Relaxed crystal structures

InGaTe (P21/m), relaxed in r2SCAN:
{"group": "P2_1/m", "cell": {"a": 4.455, "b": 4.738, "c": 8.387, "beta": 90.66}, "sites": [["In", "2e", 0.1451, 0.25, 0.3973], ["Ga", "2e", 0.995, 0.25, 0.951], ["Te", "2e", 0.4905, 0.25, 0.7472]]}

InGaTe (I41md), relaxed in r2SCAN:
{"group": "I4_1md", "cell": {"a": 4.697, "c": 17.893}, "sites": [["Te", "4a", 0, 0, 0], ["Ga", "4a", 0, 0, 0.339], ["In", "4a", 0, 0, 0.649]]}
